Relaxed surfaces of YPt5As (P4/mmm)

Miller indices refer to the conventional cell with roughly a = 4.1 Å, c = 7.2 Å. A slab's termination, or an adsorbate's site, needn't be the most stable one. Unless it was free, the lattice is the bulk crystal's, which may come from another functional.

A (001) slab (2 As, 10 Pt and 2 Y atoms), relaxed in RPBE:
14
Lattice="5.8457 0 0 0 5.8457 0 0 0 22.5716" pbc="T T F"
As 2.923 0 7.929
Pt 1.406 1.517 9.179
Pt 4.44 1.517 9.179
Pt 1.406 4.329 9.179
Pt 4.44 4.329 9.179
Pt 0 2.923 11.246
Y 0 0 11.286
Pt 2.923 0 11.325
Y 2.923 2.923 11.286
Pt 1.517 1.406 13.393
Pt 4.329 1.406 13.393
Pt 1.517 4.44 13.393
Pt 4.329 4.44 13.393
As 0 2.923 14.643
